Relaxed surfaces of SnGe2 (Pmma)

Miller indices refer to the conventional cell with roughly a = 4.2 Å, b = 4.2 Å, c = 18.1 Å. A slab's termination, or an adsorbate's site, needn't be the most stable one. Unless it was free, the lattice is the bulk crystal's, which may come from another functional.

A (001) slab (16 Ge and 8 Sn atoms), relaxed in r2SCAN with the first 12 atoms held:
24
Lattice="4.23 0 0 0 8.4127 0 0 0 30.5482" pbc="T T F"
Ge 2.115 1.052 11.439
Ge 2.115 5.258 11.439
Ge 2.115 3.155 12.812
Ge 2.115 7.361 12.812
Ge 0 3.155 14.179
Ge 0 7.361 14.179
Ge 0 1.052 15.551
Ge 0 5.258 15.551
Sn 2.115 1.052 17.111
Sn 2.115 5.258 17.111
Sn 2.115 3.155 18.911
Sn 2.115 7.361 18.911
Sn 2.115 2.921 6.869
Sn 2.115 0.109 7.659
Ge 0 3.113 8.58
Ge 0 7.351 8.687
Ge 0 5.189 10.028
Ge 0 1.132 10.11
Ge 0 3.049 20.447
Ge 0 7.421 20.527
Ge 0 5.248 21.858
Ge 0 1.074 21.989
Sn 2.115 4.08 22.9
Sn 2.115 1.272 23.718

A (103) slab (24 Ge and 12 Sn atoms), relaxed in r2SCAN:
36
Lattice="4.23 0 0 0 22.0383 0 0 0 22.4268" pbc="T T F"
Ge 0 9.106 6.656
Ge 0 16.684 6.895
Ge 0 2.318 7.159
Sn 2.115 10.267 7.757
Ge 2.115 5.704 7.924
Sn 2.115 13.073 7.882
Sn 2.115 17.847 8.032
Ge 0 7.046 8.099
Sn 2.115 20.664 8.071
Ge 2.115 3.279 8.215
Ge 0 14.63 8.338
Ge 0 0.172 8.488
Ge 0 7.17 10.586
Sn 2.115 11.231 10.604
Ge 2.115 3.736 10.699
Ge 0 14.759 10.797
Sn 2.115 18.749 10.881
Ge 0 0.302 10.965
Ge 0 4.877 11.462
Sn 2.115 8.468 11.546
Ge 0 12.458 11.63
Ge 2.115 1.442 11.728
Sn 2.115 15.986 11.823
Ge 0 20.047 11.841
Ge 0 5.007 13.939
Ge 0 12.587 14.089
Ge 2.115 1.9 14.212
Ge 0 20.171 14.327
Sn 2.115 6.553 14.356
Sn 2.115 9.37 14.395
Sn 2.115 14.144 14.544
Ge 2.115 21.513 14.502
Sn 2.115 16.95 14.67
Ge 0 2.86 15.268
Ge 0 10.533 15.532
Ge 0 18.111 15.771

A (111) slab (32 Ge and 16 Sn atoms), relaxed in r2SCAN:
48
Lattice="5.9654 0 0 2.966 18.3124 0 0 0 26.204" pbc="T T F"
Ge 2.323 5.866 7.588
Ge 3.912 17.463 7.63
Sn 4.097 3.677 7.742
Sn 3.164 0.966 8.221
Ge 2.689 11.02 8.192
Ge 6.426 4.604 8.894
Ge 4.517 9.369 8.933
Sn 4.856 15.466 9.136
Ge 3.577 7.141 9.465
Ge 8.148 17.985 9.494
Ge 6.822 10.035 9.753
Sn 3.837 12.887 9.822
Sn 2.145 2.981 10.106
Ge 5.225 5.764 10.711
Ge 6.757 16.343 10.796
Ge 2.173 8.379 11.091
Sn 0.719 0.862 11.316
Ge 5.323 11.291 11.367
Sn 2.408 14.487 11.768
Ge 3.681 4.2 11.886
Ge 6.745 6.812 12.371
Ge 5.258 17.435 12.542
Ge 3.785 9.656 12.565
Sn 5.157 2.396 13.09
Sn 6.875 12.516 13.114
Ge 2.28 5.255 13.639
Ge 3.774 15.789 13.662
Ge 5.286 8.1 13.833
Ge 2.385 10.711 14.318
Sn 3.658 0.425 14.436
Ge 0.743 3.621 14.837
Sn 5.347 14.05 14.888
Ge 3.893 6.533 15.113
Ge 8.24 16.881 15.408
Ge 6.806 9.147 15.493
Sn 3.921 11.93 16.098
Sn 2.229 2.025 16.382
Ge 5.21 4.877 16.451
Ge 2.489 7.77 16.739
Ge 6.85 15.24 16.71
Sn 4.176 17.758 17.068
Ge 1.549 5.543 17.271
Ge 5.605 10.307 17.31
Ge 3.377 3.892 18.012
Sn 2.902 13.945 17.983
Sn 1.969 11.235 18.462
Ge 3.743 9.046 18.616
Ge 5.12 15.761 18.574

A (110) slab (32 Ge and 16 Sn atoms), relaxed in r2SCAN:
48
Lattice="5.9654 0 0 0 18.0679 0 0 0 24.7193" pbc="T T F"
Sn 0.15 13.557 6.822
Ge 4.132 6.364 6.916
Ge 3.793 17.748 6.873
Sn 5.806 1.565 7.495
Ge 0.083 7.811 7.875
Ge 4.157 11.888 7.921
Sn 5.247 4.246 8.193
Sn 5.182 15.904 8.357
Ge 2.114 0.578 8.607
Ge 2.348 7.063 8.638
Ge 1.92 12.583 8.658
Ge 5.183 9.851 8.97
Sn 3.802 2.172 9.881
Ge 0.793 5.532 9.991
Sn 3.733 14.129 10.035
Ge 0.771 17.208 10.124
Ge 3.651 8.431 10.282
Ge 0.828 11.128 10.342
Ge 5.251 0.612 11.532
Sn 2.431 4.059 11.469
Ge 5.237 6.9 11.506
Ge 5.178 12.524 11.632
Ge 2.295 9.791 11.786
Sn 2.23 15.788 11.792
Sn 0.836 2.28 12.927
Ge 0.772 8.277 12.934
Ge 3.854 5.544 13.087
Ge 3.794 11.168 13.213
Ge 3.781 17.456 13.188
Sn 0.635 14.009 13.251
Ge 2.239 6.94 14.377
Ge 5.381 9.637 14.438
Ge 2.296 0.859 14.595
Sn 5.299 3.939 14.684
Ge 2.274 12.536 14.728
Sn 5.23 15.896 14.838
Ge 3.849 8.217 15.749
Ge 1.147 5.485 16.061
Ge 0.719 11.004 16.081
Ge 0.952 17.49 16.112
Sn 3.85 2.164 16.362
Sn 3.785 13.822 16.527
Ge 4.874 6.18 16.798
Ge 2.984 10.257 16.844
Sn 3.226 16.503 17.224
Ge 5.239 0.319 17.847
Ge 4.9 11.704 17.804
Sn 2.916 4.511 17.898
